Relaxed structures from a DFT study of N on Se's site next to a vacancy of Se in WSe2 (P63/mmc); 2H polytype, at the measured lattice

They can include metastable forms, forms that only their symmetry keeps from distorting, and reference structures, such as a clean host or a free molecule. Many lattices were held, and may come from another functional. Learned potentials proposed many of the starting structures, and made any amorphous part.

A supercell with the defect (1 N, 78 Se and 40 W atoms, charge +1), relaxed in r2SCAN:
119
Lattice="6.564 -11.3692 0 3.282 0 12.96 -11.487 -8.5269 0" pbc="T T T"
Se -3.288 -18.951 1.573
Se -4.927 -16.106 1.572
Se -1.648 -16.11 1.563
Se -0.024 -13.259 1.583
Se 3.27 -13.27 1.576
Se -6.537 -13.228 1.563
Se -3.315 -13.232 1.564
Se -8.165 -10.413 1.562
Se -1.694 -10.415 1.564
Se 1.627 -10.422 1.57
Se 4.911 -10.426 1.57
Se -6.557 -7.621 1.564
Se -3.305 -7.623 1.565
Se -0.002 -7.576 1.576
Se 3.281 -7.575 1.566
Se -4.933 -4.758 1.582
Se -1.647 -4.743 1.571
Se 1.656 -4.726 1.578
Se -0.002 -1.899 1.569
W -4.932 -18.003 3.236
W -1.634 -18.005 3.234
W -0.019 -15.168 3.241
W -6.569 -15.142 3.231
W -3.283 -15.148 3.232
W -8.175 -12.296 3.243
W -4.926 -12.289 3.241
W -1.683 -12.298 3.245
W 1.629 -12.313 3.244
W 4.919 -12.321 3.242
W -9.837 -9.486 3.232
W -6.545 -9.489 3.238
W -3.314 -9.49 3.239
W -0.021 -9.483 3.234
W 3.273 -9.47 3.239
W -4.931 -6.673 3.246
W -1.661 -6.64 3.234
W 1.649 -6.627 3.239
W -3.288 -3.8 3.242
W -0.001 -3.79 3.241
N -4.93 -10.424 3.801
Se -3.284 -18.953 4.896
Se -4.929 -16.102 4.896
Se -1.655 -16.112 4.912
Se -0.023 -13.26 4.905
Se 3.272 -13.269 4.91
Se -6.524 -13.229 4.917
Se -3.331 -13.234 4.916
Se -8.156 -10.402 4.916
Se -1.7 -10.402 4.917
Se 1.626 -10.417 4.91
Se 4.915 -10.422 4.908
Se -6.564 -7.636 4.915
Se -3.294 -7.637 4.916
Se -0.006 -7.579 4.896
Se 3.287 -7.571 4.909
Se -4.934 -4.755 4.905
Se -1.645 -4.748 4.91
Se 1.654 -4.727 4.905
Se 0.004 -1.894 4.909
Se -1.642 -12.318 8.046
Se -3.288 -9.476 8.049
Se 0.002 -9.473 8.048
Se -1.641 -18.003 8.053
Se -3.283 -15.159 8.052
Se 0.001 -15.159 8.05
Se 3.283 -15.159 8.05
Se -4.923 -12.31 8.054
Se 1.641 -12.317 8.05
Se 4.923 -12.317 8.051
Se -6.559 -9.479 8.053
Se 3.283 -9.475 8.052
Se 6.566 -9.475 8.053
Se -4.923 -6.633 8.052
Se -1.641 -6.633 8.052
Se 1.641 -6.633 8.051
Se 4.924 -6.631 8.053
Se 0.001 -3.791 8.051
Se 3.285 -3.789 8.053
Se 1.642 -0.947 8.053
W -1.641 -16.105 9.721
W 1.644 -16.105 9.72
W -3.281 -13.262 9.719
W -0.001 -13.263 9.718
W 3.282 -13.265 9.72
W -4.922 -10.421 9.729
W -1.64 -10.421 9.71
W 1.64 -10.421 9.72
W 4.924 -10.423 9.721
W 8.206 -10.422 9.723
W -6.564 -7.581 9.72
W -3.281 -7.582 9.72
W 0 -7.581 9.72
W 3.281 -7.579 9.721
W 6.564 -7.58 9.721
W -1.64 -4.737 9.72
W 1.642 -4.738 9.72
W 4.925 -4.736 9.722
W -0.001 -1.896 9.72
W 3.283 -1.895 9.721
Se -1.64 -17.999 11.389
Se -3.281 -15.157 11.388
Se 0.001 -15.157 11.387
Se 3.283 -15.157 11.389
Se -4.92 -12.317 11.391
Se -1.639 -12.31 11.386
Se 1.639 -12.316 11.386
Se 4.924 -12.317 11.389
Se -6.564 -9.473 11.392
Se -3.272 -9.476 11.389
Se -0.006 -9.476 11.386
Se 3.281 -9.473 11.389
Se 6.563 -9.474 11.389
Se -4.921 -6.632 11.388
Se -1.641 -6.633 11.387
Se 1.641 -6.633 11.389
Se 4.923 -6.632 11.39
Se 0 -3.789 11.389
Se 3.281 -3.79 11.389
Se 1.641 -0.948 11.39
